Relaxed surfaces of TbCu2Ga2 (P4/nmm)

Miller indices refer to the conventional cell with roughly a = 4.1 Å, c = 10.1 Å. A slab's termination, or an adsorbate's site, needn't be the most stable one. Unless it was free, the lattice is the bulk crystal's, which may come from another functional.

A (001) slab (8 Cu, 8 Ga and 4 Tb atoms), relaxed in r2SCAN with the first 10 atoms held:
20
Lattice="4.0898 0 0 0 4.0898 0 0 0 34.2732" pbc="T T F"
Tb 3.067 3.067 12.649
Cu 1.022 1.022 13.84
Ga 3.067 1.022 15.191
Ga 1.022 3.067 15.191
Cu 3.067 3.067 16.541
Tb 1.022 1.022 17.732
Ga 3.067 3.067 18.909
Cu 3.067 1.022 20.212
Cu 1.022 3.067 20.212
Ga 1.022 1.022 21.514
Tb 1.022 1.022 8.106
Ga 3.067 3.067 8.79
Cu 3.067 1.022 10.19
Cu 1.022 3.067 10.19
Ga 1.022 1.022 11.507
Tb 3.067 3.067 22.66
Cu 1.022 1.022 23.883
Ga 3.067 1.022 25.262
Ga 1.022 3.067 25.262
Cu 3.067 3.067 26.536

A (112) slab (20 Cu, 20 Ga and 10 Tb atoms), relaxed in r2SCAN:
50
Lattice="5.7838 0 0 0 11.5885 0 0 0 26.6099" pbc="T T F"
Ga 0 10.612 7.809
Cu 0 4.575 7.925
Ga 1.648 2.903 8.27
Ga 4.136 2.903 8.27
Cu 1.363 8.748 8.38
Cu 4.42 8.748 8.38
Tb 2.892 11.557 8.365
Tb 2.892 5.903 8.516
Cu 0 1.174 8.745
Ga 0 6.801 8.671
Ga 2.892 9.08 10.177
Cu 2.892 3.446 10.42
Ga 1.471 1.474 10.728
Ga 4.313 1.474 10.728
Cu 1.338 7.277 10.719
Cu 4.446 7.277 10.719
Tb 0 4.378 10.774
Tb 0 10.216 10.903
Cu 2.892 11.146 11.355
Ga 2.892 5.545 11.507
Cu 0 1.874 12.64
Ga 0 7.754 12.694
Tb 2.892 8.649 13.222
Ga 1.474 0.021 13.305
Ga 4.309 0.021 13.305
Cu 1.312 5.815 13.305
Cu 4.472 5.815 13.305
Tb 2.892 2.981 13.388
Ga 0 3.876 13.916
Cu 0 9.756 13.97
Ga 2.892 6.086 15.102
Cu 2.892 0.484 15.255
Tb 0 1.414 15.707
Tb 0 7.252 15.836
Cu 1.338 4.353 15.891
Cu 4.446 4.353 15.891
Ga 1.471 10.156 15.881
Ga 4.313 10.156 15.881
Cu 2.892 8.184 16.19
Ga 2.892 2.55 16.433
Ga 0 4.829 17.939
Cu 0 10.456 17.865
Tb 2.892 5.727 18.094
Tb 2.892 0.073 18.245
Cu 1.363 2.882 18.23
Cu 4.42 2.882 18.23
Ga 1.648 8.728 18.34
Ga 4.136 8.728 18.34
Cu 0 7.056 18.684
Ga 0 1.018 18.801

A (103) slab (16 Cu, 16 Ga and 8 Tb atoms), relaxed in r2SCAN:
40
Lattice="4.0898 0 0 0 15.8548 0 0 0 24.4461" pbc="T T F"
Ga 3.067 2.554 7.839
Cu 1.022 10.34 7.949
Cu 3.067 0.067 8.14
Ga 1.022 7.933 8.076
Ga 3.067 11.414 8.462
Cu 1.022 3.417 8.596
Tb 3.067 5.668 8.566
Tb 1.022 13.668 8.552
Cu 3.067 8.987 8.786
Ga 1.022 0.981 8.929
Cu 1.022 7.035 10.345
Ga 3.067 15.109 10.403
Cu 3.067 12.656 10.518
Ga 1.022 4.659 10.584
Tb 1.022 10.348 10.856
Tb 3.067 2.405 11.111
Ga 3.067 8.028 11.103
Cu 1.022 0.124 11.375
Cu 3.067 5.59 11.563
Ga 1.022 13.499 11.619
Ga 3.067 11.911 12.827
Cu 1.022 3.966 12.883
Cu 3.067 9.431 13.071
Ga 1.022 1.527 13.343
Tb 1.022 7.15 13.335
Tb 3.067 15.062 13.59
Ga 3.067 4.897 13.862
Cu 1.022 12.755 13.928
Ga 1.022 10.301 14.043
Cu 3.067 2.52 14.101
Ga 3.067 8.575 15.517
Cu 1.022 0.569 15.66
Tb 1.022 3.888 15.88
Cu 3.067 6.139 15.85
Tb 3.067 11.743 15.894
Ga 1.022 13.996 15.984
Cu 1.022 9.489 16.307
Ga 3.067 1.622 16.37
Cu 3.067 15.07 16.498
Ga 1.022 7.002 16.608

A (101) slab (12 Cu, 12 Ga and 6 Tb atoms), relaxed in r2SCAN:
30
Lattice="4.0898 0 0 0 10.8428 0 0 0 26.7663" pbc="T T F"
Tb 1.022 2.69 7.993
Ga 3.067 0.621 8.592
Ga 3.067 4.782 8.664
Cu 1.022 10.189 8.734
Cu 1.022 5.829 9.435
Cu 3.067 9.411 9.905
Cu 3.067 2.596 10.067
Ga 1.022 8.132 10.218
Ga 1.022 3.769 10.8
Tb 1.022 0.562 11.288
Tb 3.067 5.957 11.686
Ga 3.067 9.278 12.374
Ga 3.067 2.818 12.525
Cu 1.022 7.986 12.662
Cu 1.022 4.124 13.216
Cu 3.067 0.548 13.55
Cu 3.067 7.529 14.104
Ga 1.022 1.855 14.241
Ga 1.022 6.237 14.393
Tb 1.022 9.558 15.081
Tb 3.067 4.111 15.478
Ga 3.067 0.904 15.967
Ga 3.067 7.383 16.548
Cu 1.022 2.076 16.699
Cu 1.022 6.104 16.861
Cu 3.067 9.686 17.331
Cu 3.067 5.326 18.033
Ga 1.022 10.733 18.102
Ga 1.022 4.051 18.174
Tb 3.067 1.983 18.773

A (101) slab (20 Cu, 20 Ga and 10 Tb atoms), relaxed in r2SCAN:
50
Lattice="4.0898 0 0 0 10.8428 0 0 0 34.3417" pbc="T T F"
Tb 1.022 2.218 7.971
Ga 3.067 4.352 8.536
Ga 3.067 0.227 8.857
Cu 1.022 9.875 8.953
Cu 1.022 5.481 9.176
Ga 1.022 7.73 10.047
Cu 3.067 2.322 10.087
Cu 3.067 9.065 10.342
Ga 1.022 3.556 10.644
Tb 1.022 0.423 11.474
Tb 3.067 5.888 11.497
Ga 3.067 2.744 12.487
Cu 1.022 8.128 12.459
Ga 3.067 9.334 12.813
Cu 1.022 3.988 13.011
Cu 3.067 0.664 13.796
Ga 1.022 6.181 13.863
Cu 3.067 7.399 14.305
Ga 1.022 1.94 14.351
Tb 1.022 9.671 15.24
Tb 3.067 4.314 15.315
Ga 3.067 1.183 16.202
Cu 1.022 6.603 16.246
Ga 3.067 7.811 16.697
Cu 1.022 2.421 16.76
Ga 1.022 4.619 17.644
Cu 3.067 10.01 17.582
Ga 1.022 0.404 18.14
Cu 3.067 5.827 18.096
Tb 1.022 8.116 19.027
Tb 3.067 2.759 19.102
Cu 1.022 5.031 20.037
Ga 3.067 10.49 19.991
Cu 1.022 0.924 20.545
Ga 3.067 6.249 20.479
Cu 3.067 8.442 21.331
Ga 1.022 3.096 21.529
Cu 3.067 4.302 21.883
Ga 1.022 9.686 21.855
Tb 1.022 6.542 22.844
Tb 3.067 1.164 22.868
Ga 3.067 8.874 23.698
Cu 1.022 3.365 24
Ga 3.067 4.7 24.295
Cu 1.022 10.108 24.255
Cu 3.067 6.949 25.166
Cu 3.067 2.555 25.389
Ga 1.022 1.36 25.485
Ga 1.022 8.078 25.805
Tb 3.067 10.212 26.37

A (111) slab (32 Cu, 32 Ga and 16 Tb atoms), relaxed in r2SCAN:
80
Lattice="5.7838 0 0 0 20.9001 0 0 0 26.4958" pbc="T T F"
Cu 1.254 19.886 7.776
Cu 4.529 19.886 7.776
Cu 2.892 15.917 8.212
Cu 0 5.934 8.418
Tb 0 17.212 8.45
Ga 2.892 18.28 8.388
Tb 2.892 7.094 8.782
Ga 0 8.286 8.759
Ga 1.295 14.294 8.977
Ga 4.489 14.294 8.977
Ga 1.586 4.208 9.109
Ga 4.198 4.208 9.109
Ga 0 0.22 9.382
Ga 2.892 10.284 9.519
Tb 2.892 1.334 9.776
Tb 0 11.509 9.835
Cu 0 2.522 9.943
Cu 2.892 12.628 9.863
Cu 1.524 19.318 10.267
Cu 4.26 19.318 10.267
Cu 1.343 8.867 10.694
Cu 4.44 8.867 10.694
Cu 0 15.462 10.858
Tb 2.892 16.508 10.983
Cu 2.892 5.076 11.104
Tb 0 6.075 11.278
Ga 0 17.78 11.423
Ga 1.481 13.674 11.635
Ga 4.303 13.674 11.635
Ga 1.43 3.274 11.825
Ga 4.354 3.274 11.825
Ga 2.892 7.34 11.765
Ga 2.892 20.21 12.066
Tb 0 0.373 12.394
Ga 0 9.916 12.409
Tb 2.892 10.942 12.68
Cu 2.892 1.571 12.825
Cu 0 12.233 12.959
Cu 1.594 18.439 13.099
Cu 4.19 18.439 13.099
Cu 1.298 8.109 13.397
Cu 4.486 8.109 13.397
Cu 2.892 14.315 13.537
Cu 0 4.078 13.671
Tb 0 15.607 13.816
Tb 2.892 5.276 14.102
Ga 2.892 16.632 14.087
Ga 0 6.338 14.43
Ga 1.462 2.374 14.671
Ga 4.322 2.374 14.671
Ga 0 19.209 14.731
Ga 1.411 12.875 14.86
Ga 4.373 12.875 14.86
Ga 2.892 8.769 15.073
Tb 2.892 20.473 15.217
Cu 0 0.572 15.392
Tb 0 10.041 15.513
Cu 2.892 11.087 15.637
Cu 1.548 17.681 15.802
Cu 4.235 17.681 15.802
Cu 1.368 7.231 16.229
Cu 4.416 7.231 16.229
Cu 2.892 3.126 16.552
Cu 0 13.921 16.633
Tb 0 4.314 16.72
Tb 2.892 15.04 16.66
Ga 0 16.264 16.977
Ga 2.892 5.429 17.114
Ga 1.306 1.441 17.387
Ga 4.478 1.441 17.387
Ga 1.597 12.255 17.519
Ga 4.187 12.255 17.519
Ga 2.892 18.263 17.737
Tb 0 19.454 17.714
Tb 2.892 9.337 18.046
Ga 0 8.268 18.108
Cu 2.892 20.614 18.078
Cu 0 10.631 18.284
Cu 1.638 6.663 18.72
Cu 4.146 6.663 18.72

A (212) slab (28 Cu, 28 Ga and 14 Tb atoms), relaxed in r2SCAN:
70
Lattice="9.145 0 0 1.829 10.6874 0 0 0 27.3443" pbc="T T F"
Cu 1.234 5.074 8.028
Ga 8.74 6.881 8.155
Cu 3.502 1.511 8.312
Tb 6.996 9.457 8.348
Ga 1.44 2.7 8.447
Ga 7.808 0.404 8.605
Ga 2.273 7.144 8.923
Tb 4.026 4.386 9.038
Cu 5.875 1.726 9.08
Cu 6.791 6.025 9.299
Cu 9.719 8.839 9.283
Ga 4.848 7.436 9.374
Cu 8.755 2.13 9.881
Tb 3.209 10.155 9.876
Ga 6.888 3.721 9.984
Ga 4.125 0.726 10.432
Tb 9.627 4.972 10.75
Ga 7.935 7.736 10.685
Cu 2.306 2.337 10.77
Cu 5.877 9.092 10.954
Cu 3.255 6.463 11.092
Cu 5.106 2.71 11.47
Ga 1.39 8.012 11.475
Tb 6.884 0.002 11.616
Ga 3.251 4.248 11.911
Ga 0.446 1.473 12.079
Cu 7.699 2.985 12.181
Tb 5.983 5.678 12.268
Ga 4.093 8.325 12.386
Cu 2.267 9.902 12.799
Cu 8.735 7.048 12.891
Ga 6.855 8.625 13.185
Tb 3.203 0.612 13.295
Cu 1.45 3.33 13.268
Ga 5.989 2.134 13.686
Ga 8.643 4.753 13.658
Tb 2.284 6.274 14.049
Cu 4.037 3.556 14.077
Ga 9.606 8.948 14.159
Cu 5.049 7.672 14.545
Cu 7.726 10.525 14.454
Ga 3.223 9.249 14.958
Tb 8.649 1.209 15.076
Cu 6.933 3.901 15.163
Ga 5.041 5.413 15.265
Ga 2.236 2.638 15.433
Tb 7.748 6.884 15.728
Cu 9.526 4.176 15.874
Ga 5.926 9.561 15.869
Cu 2.232 0.423 16.253
Cu 10.584 8.482 16.391
Tb 5.005 1.914 16.594
Cu 3.181 4.549 16.574
Ga 8.526 9.838 16.659
Ga 1.362 6.16 16.913
Ga 7.744 3.165 17.36
Cu 5.877 4.756 17.463
Tb 4.107 7.418 17.469
Cu 7.841 0.861 18.045
Ga 2.468 10.137 17.97
Cu 6.742 8.734 18.062
Tb 1.461 2.5 18.307
Cu 8.757 5.16 18.264
Ga 5.042 10.429 18.422
Ga 6.824 6.482 18.74
Ga 4.047 4.186 18.898
Cu 1.985 5.375 19.033
Tb 9.465 8.117 18.996
Ga 5.892 0.006 19.19
Cu 4.253 1.812 19.316

A (312) slab (36 Cu, 36 Ga and 18 Tb atoms), relaxed in r2SCAN:
90
Lattice="11.5885 0 0 -5.7733 11.5728 0 0 0 26.0021" pbc="T T F"
Ga -4.669 10.054 7.855
Ga 3.783 1.883 7.969
Cu 1.418 9.909 7.995
Ga 0.638 7.571 8.077
Cu 9.246 1.989 8.211
Tb 5.232 4.694 8.216
Tb -0.719 4.753 8.234
Cu -2.59 11.14 8.245
Ga 3.471 11.197 8.238
Cu 6.442 7.762 8.404
Ga 8.187 6.189 8.743
Ga 2.191 3.795 8.845
Cu 2.44 6.166 8.84
Cu 7.995 3.854 9.164
Ga -0.756 9.74 9.154
Tb 6.517 1.05 9.264
Tb 0.709 1.106 9.293
Cu 5.038 9.703 9.266
Cu -1.386 7.319 9.453
Ga 4.378 7.346 9.491
Cu 4.076 2.835 10.245
Ga 9.911 2.808 10.323
Ga 3.66 0.43 10.463
Ga 0.655 6.246 10.523
Cu 6.401 6.222 10.521
Cu 9.442 0.415 10.598
Tb -3.548 9.037 10.551
Tb 2.222 9.117 10.565
Cu 0.46 3.804 10.687
Ga 6.197 3.785 10.811
Ga 5.516 10.66 11.444
Cu -0.302 10.699 11.456
Ga -0.716 8.316 11.646
Cu 5.071 8.285 11.642
Tb 3.584 5.403 11.724
Tb -2.24 5.467 11.746
Ga 2.216 2.538 11.785
Cu 8.003 2.503 11.78
Cu 1.761 0.134 11.975
Ga 7.519 0.148 12.051
Cu 1.15 7.126 12.729
Ga 6.915 7.117 12.716
Tb -0.713 1.787 13.02
Tb 5.085 1.839 12.982
Ga 0.744 4.705 12.963
Cu 6.548 4.719 13.016
Ga -2.145 10.495 13.039
Cu 3.639 10.48 12.986
Cu -2.551 8.073 13.273
Ga 3.272 8.082 13.286
Cu 2.611 3.492 14.027
Ga 8.442 3.478 13.951
Ga 2.156 1.088 14.217
Cu 7.957 1.123 14.222
Tb 0.838 9.732 14.256
Tb 6.603 9.796 14.278
Ga -0.685 6.883 14.356
Cu 5.116 6.915 14.36
Cu -1.099 4.5 14.546
Ga 4.671 4.539 14.558
Ga 3.99 11.414 15.191
Cu -1.862 11.395 15.315
Cu 6.518 3.211 15.404
Tb 7.965 6.082 15.437
Ga 0.711 3.197 15.539
Tb 2.146 6.162 15.451
Ga -2.056 8.953 15.479
Cu 3.786 8.977 15.481
Ga 6.05 0.818 15.679
Cu 0.295 0.791 15.757
Cu -0.016 7.88 16.549
Ga 5.809 7.853 16.511
Tb 3.663 2.521 16.709
Tb 9.443 2.577 16.738
Cu 5.149 5.496 16.736
Ga -0.645 5.459 16.848
Cu 2.191 11.345 16.838
Cu -3.841 9.033 17.162
Ga -3.593 11.404 17.157
Ga 2 9.01 17.259
Cu 3.745 7.437 17.598
Cu 6.714 1.637 17.791
Ga 6.716 4.002 17.764
Cu 1.189 4.059 17.757
Tb -0.682 10.446 17.769
Tb 4.955 10.505 17.786
Ga -2.039 7.628 17.925
Ga 0.589 1.743 18.033
Cu 8.768 5.29 18.007
Ga 3.267 5.145 18.147

A (223) slab (32 Cu, 32 Ga and 16 Tb atoms), relaxed in r2SCAN with the first 32 atoms held:
80
Lattice="5.7838 0 0 2.8919 21.8776 0 0 0 26.2553" pbc="T T F"
Ga 1.446 2.316 11.137
Ga 4.338 2.316 11.137
Ga 2.892 6.303 11.284
Tb 2.892 21.287 11.456
Cu 5.784 14.494 11.672
Cu 4.338 18.437 11.8
Cu 7.23 18.437 11.8
Cu 2.892 0.502 11.928
Tb 2.892 15.588 12.144
Ga 5.784 8.694 12.317
Ga 4.338 12.681 12.464
Ga 7.23 12.681 12.464
Ga 5.784 16.668 12.611
Tb 2.892 9.775 12.784
Cu 5.784 2.982 13
Cu 1.446 6.925 13.128
Cu 4.338 6.925 13.128
Cu 5.784 10.868 13.256
Tb 2.892 4.075 13.472
Ga 2.892 19.059 13.644
Ga 1.446 1.169 13.791
Ga 4.338 1.169 13.791
Ga 5.784 5.156 13.939
Tb 5.784 20.14 14.111
Cu 2.892 13.348 14.327
Cu 4.338 17.29 14.455
Cu 7.23 17.29 14.455
Cu 2.892 21.233 14.583
Tb 5.784 14.441 14.799
Ga 2.892 7.547 14.971
Ga 4.338 11.534 15.119
Ga 7.23 11.534 15.119
Cu 5.784 5.322 7.892
Tb 2.892 6.46 8.338
Ga 1.576 3.541 8.407
Ga 4.208 3.541 8.407
Ga 2.892 21.447 8.406
Ga 5.784 7.604 8.534
Tb 2.892 0.646 8.939
Cu 5.784 1.812 9.155
Cu 4.263 19.651 9.197
Cu 7.304 19.651 9.197
Cu 2.892 15.484 9.29
Ga 2.892 9.716 9.647
Tb 5.784 16.806 9.65
Ga 4.45 13.712 9.744
Ga 7.118 13.712 9.744
Ga 2.892 17.788 9.849
Tb 5.784 10.864 10.238
Cu 1.389 8.037 10.444
Cu 4.395 8.037 10.444
Cu 2.892 4.127 10.45
Cu 2.892 11.953 10.491
Tb 5.784 5.178 10.809
Ga 5.784 20.194 10.951
Ga 2.892 15.539 15.268
Tb 5.784 8.629 15.481
Cu 2.892 1.72 15.735
Cu 1.378 5.81 15.826
Cu 4.406 5.81 15.826
Cu 2.892 9.721 15.793
Tb 5.784 2.916 16.023
Ga 5.784 17.917 16.4
Ga 2.892 3.951 16.5
Ga 1.307 0.053 16.561
Ga 4.477 0.053 16.561
Tb 2.892 18.913 16.634
Cu 5.784 20.202 17.005
Cu 5.784 12.142 17.072
Cu 4.344 16.109 17.074
Cu 7.223 16.109 17.074
Tb 2.892 13.292 17.316
Ga 5.784 6.501 17.822
Ga 1.61 10.473 17.827
Ga 4.174 10.473 17.827
Ga 5.784 14.371 17.858
Tb 2.892 7.56 17.97
Cu 1.631 4.85 18.3
Cu 4.153 4.85 18.3
Cu 5.784 8.795 18.348

A (201) slab (24 Cu, 24 Ga and 12 Tb atoms), relaxed in r2SCAN with the first 22 atoms held:
60
Lattice="4.0898 0 0 0 20.4961 0 0 0 27.4025" pbc="T T F"
Cu 3.067 8.82 11.698
Cu 1.022 19.068 11.698
Ga 3.067 20.344 11.957
Tb 1.022 11.25 12.192
Cu 3.067 2.168 12.43
Ga 1.022 3.492 12.699
Ga 3.067 13.74 12.699
Cu 1.022 15.063 12.969
Tb 3.067 5.982 13.206
Ga 1.022 17.384 13.441
Cu 1.022 8.412 13.701
Cu 3.067 18.66 13.701
Ga 3.067 9.688 13.961
Tb 1.022 0.594 14.196
Cu 3.067 12.008 14.434
Ga 3.067 3.084 14.703
Ga 1.022 13.332 14.703
Cu 1.022 4.407 14.973
Tb 3.067 15.822 15.21
Ga 1.022 6.728 15.445
Cu 3.067 8.004 15.705
Cu 1.022 18.252 15.705
Ga 3.067 0.856 8.106
Cu 1.022 20.086 8.244
Cu 3.067 3.246 8.407
Tb 1.022 12.17 8.443
Ga 3.067 14.435 8.542
Ga 1.022 4.587 8.558
Cu 1.022 15.677 8.954
Tb 3.067 6.818 9.345
Ga 1.022 18.033 9.463
Ga 3.067 10.382 9.703
Cu 3.067 19.433 9.685
Cu 1.022 9.219 9.853
Tb 1.022 1.603 10.225
Cu 3.067 12.73 10.433
Ga 3.067 3.957 10.714
Ga 1.022 14.079 10.76
Cu 1.022 5.205 10.968
Tb 3.067 16.569 11.18
Ga 1.022 7.496 11.483
Ga 3.067 19.576 15.919
Tb 1.022 10.503 16.222
Cu 3.067 1.37 16.434
Ga 3.067 12.992 16.642
Ga 1.022 2.619 16.688
Cu 1.022 14.342 16.969
Tb 3.067 4.973 17.178
Cu 3.067 17.853 17.549
Cu 1.022 7.639 17.717
Ga 1.022 16.69 17.699
Ga 3.067 9.039 17.939
Tb 1.022 20.254 18.057
Cu 3.067 11.395 18.449
Ga 3.067 1.988 18.845
Ga 1.022 12.636 18.86
Cu 1.022 3.329 18.996
Tb 3.067 14.901 18.959
Cu 3.067 6.986 19.158
Ga 1.022 5.72 19.296

A (100) slab (12 Cu, 12 Ga and 6 Tb atoms), relaxed in r2SCAN:
30
Lattice="4.0898 0 0 0 10.0419 0 0 0 25.6044" pbc="T T F"
Ga 3.067 5.212 7.518
Ga 1.022 1.356 7.636
Cu 1.022 3.816 7.618
Tb 1.022 7.553 7.882
Cu 3.067 0.09 7.976
Tb 3.067 2.598 9.638
Ga 1.022 5.058 9.711
Cu 3.067 6.35 9.741
Cu 1.022 10.026 9.675
Ga 3.067 8.69 9.867
Ga 1.022 1.325 11.687
Cu 1.022 3.694 11.721
Ga 3.067 5.049 11.793
Cu 3.067 0.012 11.863
Tb 1.022 7.543 11.866
Tb 3.067 2.498 13.739
Cu 1.022 10.03 13.742
Ga 1.022 4.993 13.811
Cu 3.067 6.348 13.884
Ga 3.067 8.717 13.918
Ga 1.022 1.352 15.738
Cu 3.067 0.016 15.93
Cu 1.022 3.692 15.864
Ga 3.067 4.984 15.893
Tb 1.022 7.444 15.967
Cu 1.022 9.952 17.629
Tb 3.067 2.489 17.723
Cu 3.067 6.225 17.986
Ga 3.067 8.686 17.968
Ga 1.022 4.83 18.086

A (311) slab (36 Cu, 36 Ga and 18 Tb atoms), relaxed in r2SCAN:
90
Lattice="10.8428 0 0 4.6278 12.0766 0 0 0 26.9243" pbc="T T F"
Cu 10.709 0.312 8.065
Cu 9.058 5.425 8.249
Ga 9.098 10.342 8.274
Tb 12.04 11.311 8.302
Ga 6.666 4.451 8.447
Ga 11.528 4.924 8.387
Ga 4.726 10.02 8.48
Cu 6.979 9.208 8.717
Tb 3.468 3.508 8.81
Cu 11.315 2.557 8.953
Cu 6.945 2.148 9.081
Cu 13.594 8.823 9.243
Ga 4.948 0.801 9.267
Tb 10.515 7.781 9.384
Ga 9.182 1.44 9.472
Ga 2.848 6.446 9.467
Ga 7.376 6.871 9.454
Cu 5.128 5.698 9.887
Tb 6.657 12.008 9.944
Cu 14.271 11.178 10.24
Cu 10.146 10.752 10.478
Tb 9.018 4.198 10.693
Cu 12.059 5.145 10.738
Ga 8.189 9.365 10.812
Ga 5.829 3.419 10.87
Ga 12.29 9.885 10.918
Ga 1.576 2.811 11.116
Tb 5.06 8.429 11.149
Cu 3.848 1.979 11.212
Cu 12.745 7.561 11.547
Cu 10.413 1.506 11.587
Cu 8.508 7.147 11.689
Tb 7.315 0.717 11.849
Ga 6.545 5.792 11.97
Ga 10.653 6.385 12.126
Ga 8.916 11.856 12.216
Ga 4.722 11.294 12.284
Tb 3.594 4.911 12.492
Cu 6.92 10.477 12.567
Cu 11.163 4.05 12.88
Cu 6.972 3.609 13.042
Cu 13.563 10.07 12.956
Tb 10.424 9.224 13.203
Ga 9.175 2.697 13.34
Ga 5.006 2.21 13.41
Ga 7.379 8.278 13.514
Ga 3.21 7.791 13.585
Tb 1.961 1.265 13.722
Cu 5.413 6.88 13.883
Cu 9.666 0.419 13.968
Cu 12.066 6.439 14.044
Cu 5.465 0.012 14.357
Tb 8.792 5.578 14.432
Ga 12.291 11.272 14.64
Ga 8.098 10.709 14.709
Ga 1.733 4.104 14.798
Ga 5.84 4.697 14.954
Tb 5.07 9.772 15.076
Cu 3.877 3.342 15.236
Cu 12.815 8.983 15.337
Cu 10.483 2.928 15.377
Cu 8.537 8.51 15.713
Tb 7.326 2.059 15.775
Ga 10.81 7.678 15.808
Ga 10.938 0.604 16.007
Ga 4.196 1.124 16.113
Ga 6.557 7.07 16.054
Cu 11.17 5.344 16.186
Tb 3.368 6.291 16.231
Cu 6.867 11.814 16.446
Cu 13.585 11.388 16.685
Cu 7.258 4.791 17.037
Tb 10.356 10.557 16.98
Tb 1.871 2.708 17.54
Ga 5.01 3.618 17.47
Ga 9.538 4.042 17.457
Ga 14.046 9.049 17.452
Cu 9.634 1.666 17.682
Ga 7.437 9.687 17.657
Cu 5.441 8.341 17.843
Cu 11.913 7.931 17.971
Tb 8.918 6.981 18.114
Cu 5.407 1.281 18.208
Ga 7.66 0.469 18.445
Ga 11.7 5.565 18.537
Ga 5.72 6.037 18.478
Ga 3.288 0.147 18.65
Tb 4.974 11.255 18.622
Cu 3.327 5.064 18.676
Cu 12.519 10.176 18.859

A (213) slab (28 Cu, 28 Ga and 14 Tb atoms), relaxed in r2SCAN:
70
Lattice="9.145 0 0 -1.829 11.4432 0 0 0 26.6448" pbc="T T F"
Ga 2.409 0.065 7.932
Tb 7.047 9.81 8.019
Ga -0.38 7.331 8.184
Cu 0.526 1.422 8.357
Cu 1.274 5.587 8.373
Cu 3.429 1.956 8.925
Ga 2.29 7.723 8.924
Cu 0.573 9.432 9.049
Ga 1.504 3.391 9.269
Ga 7.636 0.752 9.384
Ga 4.863 8.093 9.378
Tb 3.185 10.756 9.428
Tb 4.076 5.016 9.483
Cu 6.811 6.702 9.454
Cu 5.927 2.396 9.8
Cu 8.551 2.778 10.385
Ga 6.883 4.534 10.478
Ga -1.208 8.578 10.601
Cu 5.903 10.063 10.578
Tb 1.332 0.262 10.937
Tb 0.478 5.805 11.079
Ga 4.09 1.692 11.198
Cu 3.251 7.397 11.175
Ga 1.377 8.954 11.339
Cu 2.411 3.342 11.527
Cu 5.088 3.752 12.009
Ga 4.116 9.442 12.114
Cu 2.261 11.043 12.292
Ga 3.283 5.389 12.389
Tb 6.004 6.846 12.428
Tb 6.865 1.055 12.486
Ga 0.416 2.693 12.66
Cu 7.633 4.176 12.788
Cu -0.409 8.224 12.882
Ga 6.878 9.874 12.874
Cu 0.409 0.546 13.762
Ga 0.438 10.339 13.771
Cu 1.512 4.594 13.857
Ga -0.416 6.077 13.985
Tb 3.141 1.924 14.217
Tb 2.28 7.715 14.159
Ga 5.862 3.381 14.256
Cu 5.055 9.17 14.353
Ga 3.2 10.771 14.531
Cu 4.057 5.018 14.636
Cu 6.734 5.428 15.118
Ga 5.939 11.259 15.306
Ga 5.055 7.078 15.446
Cu 5.894 1.373 15.47
Tb 8.667 2.965 15.566
Tb -1.332 8.508 15.708
Ga 1.208 0.192 16.044
Cu 1.413 10.15 16.067
Ga 2.262 4.236 16.166
Cu 0.594 5.992 16.26
Cu 3.218 6.374 16.845
Cu 2.334 2.068 17.191
Tb 5.069 3.754 17.162
Tb 4.131 9.457 17.217
Ga 4.282 0.677 17.266
Ga 1.509 8.018 17.261
Ga 7.641 5.379 17.376
Cu 6.743 10.781 17.596
Ga 6.855 1.047 17.721
Cu 5.716 6.814 17.72
Cu 7.871 3.183 18.272
Cu -0.526 7.348 18.288
Ga 0.38 1.439 18.461
Tb 0.269 10.403 18.626
Ga 6.736 8.705 18.713
